Relaxed structures: P63/mmc InSe(0001) on P-3m1 BaMg2Sb2(0001)

4 cells of InSe(0001) on 3 of BaMg2Sb2(0001), with [2-1-10] along [1-100]; the film is strained by +2.7% and +2.7% in the plane and −1.7% along its normal. The learned potential PET-MAD placed the film on the substrate, for up to three pairs of terminations. DFT then relaxed up to 6 Å on each side of the interface, with the rest of the substrate held and the rest of the film rigid, and the same atoms of each slab alone.

The interface (9 Ba, 24 In, 18 Mg, 18 Sb and 24 Se atoms), relaxed in r2SCAN+rVV10:
93
Lattice="0 8.2721 0 -7.1638 -4.136 0 0 0 60.48" pbc="T T F"
Mg -4.78 -2.755 6.887
Mg -2.392 1.381 6.887
Mg -0.004 5.517 6.887
Sb -2.39 -1.378 7.42
Sb -4.778 2.758 7.42
Sb -0.002 2.758 7.42
Ba -7.162 -4.133 9.724
Ba -4.774 0.003 9.724
Ba -2.387 4.139 9.724
Sb -4.776 -2.757 11.907
Sb -2.388 1.379 11.907
Sb 0 5.515 11.907
Mg -2.388 -1.379 12.784
Mg -4.776 2.757 12.784
Mg 0 2.757 12.784
Mg -4.776 -2.757 14.803
Mg -2.388 1.379 14.803
Mg 0 5.515 14.803
Sb -2.388 -1.379 15.68
Sb -4.776 2.757 15.68
Sb 0 2.757 15.68
Ba -4.776 0 17.868
Ba 0 0 17.868
Ba -2.388 4.136 17.868
Sb -4.776 -2.757 20.056
Sb -2.388 1.379 20.056
Sb 0 5.515 20.056
Mg -2.388 -1.379 20.933
Mg -4.776 2.757 20.933
Mg 0 2.757 20.933
Mg -4.776 -2.757 22.952
Mg -2.388 1.379 22.952
Mg 0 5.515 22.952
Sb -2.388 -1.379 23.829
Sb -4.776 2.757 23.829
Sb 0 2.757 23.829
Ba -4.775 -0.002 26.03
Ba -2.387 4.134 26.033
Ba 0 8.271 25.993
Sb -4.814 -2.779 28.257
Sb -7.161 1.419 28.257
Sb -2.348 1.352 28.26
Mg -4.729 2.733 28.948
Mg 0 2.805 28.955
Mg -2.427 6.86 28.953
Se -7.146 -0.096 31.742
Se -3.645 2.101 31.743
Se -7.156 4.131 31.711
Se -3.492 6.241 31.747
In -5.929 -2.123 32.967
In -2.35 0.039 32.971
In -6.011 2.064 32.967
In -2.372 4.126 32.961
In -5.95 -2.092 35.764
In -2.38 -0.001 35.767
In -5.975 2.045 35.764
In -2.38 4.12 35.76
Se -7.155 -0.015 36.961
Se -3.573 2.053 36.961
Se -7.155 4.121 36.961
Se -3.573 6.189 36.961
Se -5.961 -2.08 40.06
Se -2.379 -0.012 40.06
Se -5.961 2.056 40.06
Se -2.379 4.124 40.06
In -7.154 -0.012 41.266
In -3.573 2.056 41.266
In -7.154 4.124 41.266
In -3.573 6.192 41.266
In -7.156 -0.009 44.064
In -3.574 2.059 44.064
In -7.156 4.127 44.064
In -3.574 6.195 44.064
Se -5.962 -2.078 45.271
Se -2.38 -0.01 45.271
Se -5.962 2.058 45.271
Se -2.38 4.126 45.271
Se -7.155 -0.011 48.37
Se -3.573 2.057 48.37
Se -7.155 4.125 48.37
Se -3.573 6.193 48.37
In -5.962 -2.079 49.577
In -2.38 -0.011 49.577
In -5.962 2.057 49.577
In -2.38 4.125 49.577
In -5.958 -2.081 52.378
In -2.377 -0.013 52.378
In -5.958 2.055 52.378
In -2.377 4.123 52.378
Se -7.152 -0.014 53.584
Se -3.57 2.054 53.584
Se -7.152 4.122 53.584
Se -3.57 6.19 53.584

The strained slab of P63/mmc InSe(0001) alone (24 In and 24 Se atoms), relaxed in r2SCAN+rVV10:
48
Lattice="0 8.2721 0 -7.1638 -4.136 0 0 0 35.84" pbc="T T F"
Se -7.15 -0.01 7.004
Se -3.568 2.058 7.004
Se -7.15 4.127 7.004
Se -3.568 6.195 7.004
In -5.956 -2.077 8.211
In -2.374 -0.009 8.211
In -5.956 2.059 8.211
In -2.374 4.127 8.211
In -5.959 -2.075 11.011
In -2.377 -0.007 11.011
In -5.959 2.061 11.011
In -2.377 4.129 11.011
Se -7.153 -0.007 12.213
Se -3.571 2.061 12.213
Se -7.153 4.129 12.213
Se -3.571 6.197 12.213
Se -5.958 -2.072 15.312
Se -2.377 -0.004 15.312
Se -5.958 2.064 15.312
Se -2.377 4.132 15.312
In -7.152 -0.004 16.519
In -3.57 2.064 16.519
In -7.152 4.132 16.519
In -3.57 6.2 16.519
In -7.153 -0.001 19.317
In -3.571 2.067 19.317
In -7.153 4.135 19.317
In -3.571 6.203 19.317
Se -5.959 -2.07 20.523
Se -2.377 -0.002 20.523
Se -5.959 2.066 20.523
Se -2.377 4.134 20.523
Se -7.153 -0.003 23.622
Se -3.571 2.065 23.622
Se -7.153 4.133 23.622
Se -3.571 6.201 23.622
In -5.959 -2.071 24.829
In -2.377 -0.003 24.829
In -5.959 2.065 24.829
In -2.377 4.133 24.829
In -5.956 -2.073 27.63
In -2.374 -0.005 27.63
In -5.956 2.063 27.63
In -2.374 4.131 27.63
Se -7.15 -0.006 28.837
Se -3.568 2.062 28.837
Se -7.15 4.13 28.837
Se -3.568 6.198 28.837
